Relaxed structures: P42/mnm ZnF2(101) on P42/mnm TiO2(101)

1 cell of ZnF2(101) on 1 of TiO2(101), with [010] along [010]; the film is strained by −2.0% and −3.1% in the plane and +2.9% along its normal. The learned potential PET-MAD placed the film on the substrate, for up to three pairs of terminations. DFT then relaxed up to 6 Å on each side of the interface, with the rest of the substrate held and the rest of the film rigid, and the same atoms of each slab alone.

The interface (28 F, 32 O, 16 Ti and 14 Zn atoms), relaxed in r2SCAN+rVV10:
90
Lattice="4.5875 0 0 0 5.4581 0 0 0 51.2" pbc="T T F"
O 0.961 1.795 6.881
O 1.33 4.523 6.882
Ti 0.228 0.342 7.686
Ti 2.066 3.07 7.686
O 3.197 1.435 8.325
O 3.683 4.165 8.327
O 0.923 0.213 9.358
O 1.37 2.943 9.359
Ti 2.401 1.361 10.038
Ti 4.48 4.089 10.036
O 3.674 2.569 10.827
O 3.206 5.298 10.828
O 1.404 1.347 11.796
O 0.891 4.076 11.798
Ti 0 2.554 12.564
Ti 2.294 5.283 12.564
O 3.689 0.998 13.32
O 3.192 3.727 13.32
O 0.898 2.507 14.294
O 1.396 5.237 14.294
Ti 0 0.952 15.05
Ti 2.294 3.681 15.05
O 3.192 2.125 15.806
O 3.689 4.854 15.806
O 0.898 0.905 16.779
O 1.396 3.634 16.779
Ti 2.294 2.078 17.535
Ti 0 4.807 17.535
O 3.192 0.522 18.292
O 3.689 3.251 18.292
O 1.396 2.032 19.265
O 0.898 4.761 19.265
Ti 2.294 0.476 20.021
Ti 0 3.205 20.021
O 3.682 1.674 20.794
O 3.199 4.403 20.794
O 1.367 0.428 21.734
O 0.928 3.157 21.734
Ti 0.045 1.641 22.52
Ti 2.25 4.37 22.52
O 3.627 0.124 23.279
O 3.255 2.854 23.279
O 0.994 1.546 24.183
O 1.301 4.275 24.184
Ti 2.382 2.593 24.934
Ti 4.5 5.323 24.934
O 3.46 1.401 25.755
O 3.423 4.13 25.755
F 0.975 0.169 26.635
F 1.32 2.899 26.635
Zn 4.481 1.755 27.459
Zn 2.402 4.484 27.459
F 3.311 0.492 28.426
F 3.573 3.221 28.426
F 0.965 1.825 29.25
F 1.329 4.555 29.251
Zn 2.27 0.632 30.162
Zn 0.025 3.361 30.162
F 3.244 2.185 31.013
F 3.636 4.911 31.014
F 1.362 0.738 31.981
F 0.933 3.466 31.981
Zn 2.294 2.307 32.823
Zn 0 5.036 32.822
F 3.656 1.148 33.665
F 3.227 3.874 33.666
F 1.362 2.425 34.66
F 0.933 5.153 34.66
Zn 0 1.264 35.501
Zn 2.294 3.994 35.502
F 3.227 0.103 36.345
F 3.656 2.835 36.344
F 0.933 1.382 37.339
F 1.362 4.112 37.339
Zn 2.294 0.223 38.181
Zn 0 2.951 38.18
F 3.227 1.79 39.024
F 3.656 4.522 39.023
F 1.389 0.295 40.027
F 0.908 3.025 40.026
Zn 2.265 1.881 40.867
Zn 0.03 4.611 40.866
F 3.707 0.771 41.616
F 3.176 3.5 41.614
F 1.415 1.976 42.771
F 0.882 4.705 42.772
Zn 4.457 0.888 43.488
Zn 2.43 3.617 43.486
F 3.73 2.452 44.313
F 3.155 5.182 44.312

The strained slab of P42/mnm ZnF2(101) alone (28 F and 14 Zn atoms), relaxed in r2SCAN+rVV10:
42
Lattice="4.5875 0 0 0 5.4581 0 0 0 30.72" pbc="T T F"
F 0.862 0.075 6.548
F 1.435 2.804 6.55
Zn 0.136 1.638 7.377
Zn 2.163 4.369 7.374
F 3.175 0.552 8.092
F 3.708 3.281 8.091
F 1.414 4.481 9.247
F 0.879 1.753 9.25
Zn 2.322 0.644 9.996
Zn 4.557 3.374 9.997
F 3.2 2.229 10.835
F 3.681 4.959 10.837
F 1.361 0.737 11.84
F 0.931 3.465 11.84
Zn 2.292 2.306 12.682
Zn 4.586 5.035 12.681
F 3.654 1.147 13.524
F 3.225 3.873 13.525
F 1.361 2.424 14.519
F 0.931 5.152 14.519
Zn 4.586 1.263 15.36
Zn 2.292 3.993 15.361
F 3.225 0.102 16.204
F 3.654 2.834 16.203
F 0.931 1.381 17.198
F 1.361 4.111 17.198
Zn 2.292 0.222 18.04
Zn 4.586 2.95 18.039
F 3.225 1.789 18.883
F 3.654 4.521 18.881
F 1.387 0.294 19.886
F 0.906 3.024 19.886
Zn 2.263 1.88 20.726
Zn 0.028 4.61 20.725
F 3.705 0.77 21.475
F 3.174 3.499 21.473
F 1.413 1.975 22.63
F 0.881 4.704 22.631
Zn 4.455 0.887 23.347
Zn 2.429 3.616 23.345
F 3.729 2.451 24.172
F 3.153 5.181 24.171
